Relaxed point defects in Y2Ni16Zn (R3m)

Each is one defect in a periodic cell, named by the atoms that it adds and removes. Nearby atoms may have rearranged, and its site needn't be the most stable one. Unless it was free, the lattice is the bulk crystal's, which may come from another functional.

One Y vacancy (Ni64Y7Zn4, net moment 31.2 μB), relaxed in r2SCAN:
75
Lattice="0 9.5108 3.9947 8.2366 -4.7554 3.9947 8.2366 4.7554 -3.9947" pbc="T T T"
Ni 6.197 3.578 -2.289
Ni 10.276 3.578 -2.289
Ni 8.237 7.111 -2.289
Ni 4.148 2.395 -1.352
Ni 12.325 2.395 -1.352
Ni 8.237 9.476 -1.352
Ni 5.296 0.295 -0.155
Ni 11.177 0.295 -0.155
Ni 2.904 4.439 -0.155
Ni 13.57 4.439 -0.155
Y 8.237 4.755 -0.247
Ni 5.844 9.532 -0.155
Ni 10.629 9.532 -0.155
Ni 2.84 0.245 -0.142
Ni 13.633 0.245 -0.142
Ni 1.633 2.337 -0.142
Ni 14.841 2.337 -0.142
Ni 6.547 2.38 -0.143
Ni 9.926 2.38 -0.143
Ni 5.335 4.48 -0.143
Ni 11.139 4.48 -0.143
Ni 7.024 7.406 -0.143
Ni 9.449 7.406 -0.143
Ni 7.029 11.684 -0.142
Ni 9.444 11.684 -0.142
Y 8.237 0.001 0.004
Y 4.119 7.133 0.004
Y 12.354 7.133 0.004
Zn 4.11 2.373 0.999
Zn 12.363 2.373 0.999
Zn 8.237 9.521 0.999
Ni 6.169 -1.19 1.713
Ni 10.305 -1.19 1.713
Ni 8.237 2.386 1.722
Ni 2.054 5.937 1.713
Ni 6.185 5.94 1.722
Ni 10.289 5.94 1.722
Ni 14.419 5.937 1.713
Ni 4.122 9.519 1.713
Ni 12.351 9.519 1.713
Ni 4.108 -0.015 1.848
Ni 12.366 -0.015 1.848
Ni 2.041 3.565 1.848
Ni 14.432 3.565 1.848
Ni 6.17 10.716 1.848
Ni 10.303 10.716 1.848
Ni 6.195 3.577 1.858
Ni 10.278 3.577 1.858
Ni 8.237 7.113 1.858
Ni 8.237 -2.372 1.996
Ni 2.079 1.2 2.01
Ni 6.163 1.194 2.006
Ni 10.31 1.194 2.006
Ni 14.394 1.2 2.01
Ni 4.116 4.741 2.006
Ni 12.358 4.741 2.006
Ni 2.064 8.319 1.996
Ni 6.189 8.332 2.006
Ni 10.284 8.332 2.006
Ni 14.409 8.319 1.996
Ni 8.237 11.865 2.01
Ni 8.237 4.755 2.739
Y 8.237 0.003 3.763
Y 4.121 7.132 3.763
Y 12.353 7.132 3.763
Ni 7.029 2.664 3.854
Ni 9.444 2.664 3.854
Ni 5.822 4.756 3.854
Ni 10.652 4.756 3.854
Ni 7.029 6.847 3.854
Ni 9.444 6.847 3.854
Zn 8.237 4.755 5.196
Ni 8.237 2.328 5.847
Ni 6.134 5.969 5.847
Ni 10.339 5.969 5.847

One Ni vacancy (Ni63Y8Zn4, net moment 28.4 μB), relaxed in r2SCAN:
75
Lattice="0 9.5108 3.9947 8.2366 -4.7554 3.9947 8.2366 4.7554 -3.9947" pbc="T T T"
Ni 6.182 3.569 -2.264
Ni 10.291 3.569 -2.264
Ni 8.237 7.128 -2.264
Ni 8.237 2.38 -1.986
Ni 6.179 5.943 -1.986
Ni 10.294 5.943 -1.986
Ni 4.113 2.375 -1.343
Ni 12.36 2.375 -1.343
Ni 8.237 9.517 -1.343
Ni 2.895 0.274 -0.145
Ni 5.329 0.278 -0.138
Ni 11.144 0.278 -0.138
Ni 13.579 0.274 -0.145
Ni 1.685 2.37 -0.145
Ni 6.55 2.387 -0.127
Ni 9.923 2.387 -0.127
Ni 14.788 2.37 -0.145
Ni 2.905 4.476 -0.138
Ni 5.342 4.479 -0.127
Ni 11.131 4.479 -0.127
Ni 13.568 4.476 -0.138
Y 8.237 4.755 -0.136
Ni 7.029 7.401 -0.127
Ni 9.444 7.401 -0.127
Ni 5.813 9.512 -0.138
Ni 10.66 9.512 -0.138
Ni 7.027 11.622 -0.145
Ni 9.446 11.622 -0.145
Y 8.237 0.022 0.022
Y 4.137 7.122 0.022
Y 12.336 7.122 0.022
Zn 4.113 2.375 1.01
Zn 12.36 2.375 1.01
Zn 8.237 9.517 1.01
Ni 6.165 -1.194 1.734
Ni 10.308 -1.194 1.734
Ni 2.049 5.936 1.734
Ni 14.425 5.936 1.734
Ni 4.121 9.524 1.734
Ni 12.353 9.524 1.734
Ni 8.237 2.375 1.75
Ni 6.175 5.946 1.75
Ni 10.298 5.946 1.75
Ni 4.11 -0.017 1.865
Ni 12.363 -0.017 1.865
Ni 2.041 3.568 1.865
Ni 6.177 3.566 1.89
Ni 10.296 3.566 1.89
Ni 14.432 3.568 1.865
Ni 8.237 7.133 1.89
Ni 6.167 10.715 1.865
Ni 10.306 10.715 1.865
Ni 6.162 1.189 2.008
Ni 10.311 1.189 2.008
Ni 4.11 4.742 2.008
Ni 12.363 4.742 2.008
Ni 6.185 8.335 2.008
Ni 10.288 8.335 2.008
Y 8.237 -0.021 3.772
Y 4.1 7.144 3.772
Y 12.373 7.144 3.772
Ni 6.993 2.602 3.85
Ni 9.48 2.602 3.85
Ni 5.75 4.755 3.85
Ni 10.723 4.755 3.85
Ni 6.993 6.909 3.85
Ni 9.48 6.909 3.85
Zn 8.237 4.755 4.616
Ni 8.237 2.385 5.832
Ni 6.184 5.941 5.832
Ni 10.29 5.941 5.832
Ni 6.19 3.574 5.965
Ni 10.283 3.574 5.965
Ni 8.237 7.118 5.965
Y 8.237 4.755 7.902

One Zn vacancy (Ni64Y8Zn3, net moment 30.5 μB), relaxed in r2SCAN:
75
Lattice="0 9.5108 3.9947 8.2366 -4.7554 3.9947 8.2366 4.7554 -3.9947" pbc="T T T"
Ni 6.183 3.57 -2.281
Ni 10.29 3.57 -2.281
Ni 8.237 7.127 -2.281
Ni 4.125 2.382 -1.345
Ni 12.348 2.382 -1.345
Ni 8.237 9.503 -1.345
Ni 2.899 0.273 -0.154
Ni 13.574 0.273 -0.154
Ni 1.686 2.374 -0.154
Ni 14.787 2.374 -0.154
Y 8.237 4.755 -0.172
Ni 7.023 11.619 -0.154
Ni 9.45 11.619 -0.154
Ni 5.329 0.285 -0.142
Ni 11.145 0.285 -0.142
Ni 6.551 2.385 -0.14
Ni 9.922 2.385 -0.14
Ni 2.911 4.472 -0.142
Ni 5.341 4.481 -0.14
Ni 11.132 4.481 -0.14
Ni 13.562 4.472 -0.142
Ni 7.026 7.4 -0.14
Ni 9.447 7.4 -0.14
Ni 5.819 9.509 -0.142
Ni 10.654 9.509 -0.142
Y 8.237 0.01 0.009
Y 4.127 7.128 0.009
Y 12.346 7.128 0.009
Zn 4.123 2.381 1.006
Zn 12.35 2.381 1.006
Zn 8.237 9.505 1.006
Ni 6.167 -1.192 1.714
Ni 10.306 -1.192 1.714
Ni 8.237 2.389 1.746
Ni 2.051 5.937 1.714
Ni 6.187 5.939 1.746
Ni 10.286 5.939 1.746
Ni 14.422 5.937 1.714
Ni 4.121 9.521 1.714
Ni 12.352 9.521 1.714
Ni 4.112 -0.012 1.857
Ni 12.361 -0.012 1.857
Ni 2.046 3.567 1.857
Ni 6.208 3.584 1.874
Ni 10.265 3.584 1.874
Ni 14.427 3.567 1.857
Ni 8.237 7.098 1.874
Ni 6.17 10.711 1.857
Ni 10.303 10.711 1.857
Ni 2.06 1.189 1.994
Ni 6.166 1.197 2.009
Ni 10.307 1.197 2.009
Ni 14.414 1.189 1.994
Ni 4.119 4.742 2.009
Ni 12.354 4.742 2.009
Ni 6.19 8.328 2.009
Ni 10.283 8.328 2.009
Ni 8.237 11.888 1.994
Ni 8.237 4.755 2.921
Y 8.237 -0.009 3.762
Y 4.11 7.138 3.762
Y 12.363 7.138 3.762
Ni 7.025 2.655 3.864
Ni 9.448 2.655 3.864
Ni 5.812 4.756 3.864
Ni 10.661 4.756 3.864
Ni 7.024 6.855 3.864
Ni 9.449 6.855 3.864
Ni 8.237 2.36 5.836
Ni 6.162 5.953 5.836
Ni 10.311 5.953 5.836
Ni 6.179 3.568 5.972
Ni 10.294 3.568 5.972
Ni 8.237 7.131 5.972
Y 8.237 4.755 7.839
